Relaxed structures from a DFT study of the aqueous oxidation of the Si-H bond of Si(GeH3)F2-H (a cluster model of SiGe) by H2O2; 3 further explicit waters, multistep oxidation

They can include metastable forms and fragments. Learned potentials proposed many of the starting structures.

The reactants' complex (2 F, 1 Ge, 12 H, 5 O and 1 Si atoms, singlet), relaxed in B3LYP-D4 in a continuum of water:
21
pbc="F F F"
F -1.245 -1.172 -0.765
Si -1.052 -0.203 -2.066
F -2.212 -0.821 -3.048
Ge -1.738 2.043 -1.648
H 0.188 -0.565 -2.769
O 0.881 0.723 -0.671
O 2.094 -0.048 -0.591
O 1.001 -2.262 0.578
O 0.708 -1.026 3.045
O 0.52 1.419 1.85
H -1.566 2.386 -0.16
H -3.22 2.2 -2.041
H -0.885 3.001 -2.498
H 0.724 1.015 0.282
H 1.783 -0.91 -0.206
H 1.341 -3.158 0.431
H 0.121 -2.241 0.16
H 1.518 -1.12 3.569
H 0.862 -1.565 2.235
H 0.563 0.563 2.351
H -0.388 1.74 1.963

The products' complex (2 F, 1 Ge, 12 H, 5 O and 1 Si atoms, singlet), relaxed in B3LYP-D4 in a continuum of water:
21
pbc="F F F"
F -0.297 3.518 -0.273
Si -0.477 1.974 0.18
F -1.278 2.107 1.578
Ge -1.766 0.811 -1.445
H 0.737 -0.09 3.5
O 0.971 1.37 0.566
O 2.285 -0.122 -1.067
O -0.706 -2.006 1.246
O 1.076 -0.475 2.677
O 0.558 -2.193 -1.175
H -2.374 -0.447 -0.807
H -0.854 0.419 -2.617
H -2.888 1.739 -1.942
H 1.508 0.821 -0.107
H 1.674 -0.902 -1.172
H -0.113 -1.462 1.82
H -1.494 -1.458 1.109
H 2.371 0.263 -1.953
H 1.106 0.271 2.04
H 0.073 -2.135 -0.311
H -0.113 -2.003 -1.849

An intermediate (2 F, 1 Ge, 12 H, 5 O and 1 Si atoms, singlet), relaxed in B3LYP-D4 in a continuum of water:
21
pbc="F F F"
F -1.535 1.184 -1.51
Si -2.105 0.241 -0.254
F -3.11 1.528 0.272
Ge -0.916 0.313 1.845
H -3.256 -0.598 -0.652
O -0.937 -1.102 -0.711
O -1.206 -1.644 -2.04
O 1.174 1.917 -1.581
O 2.766 -0.783 1.336
O 1.533 -0.552 -0.925
H 0.071 1.506 1.853
H -0.091 -0.946 2.201
H -1.899 0.548 3.015
H 2.086 -0.844 2.029
H -1.495 -2.548 -1.826
H 0.198 1.881 -1.606
H 1.386 2.54 -0.867
H 2.02 -0.654 -0.034
H 3.274 -1.608 1.409
H 1.501 0.442 -1.162
H 0.54 -0.822 -0.793
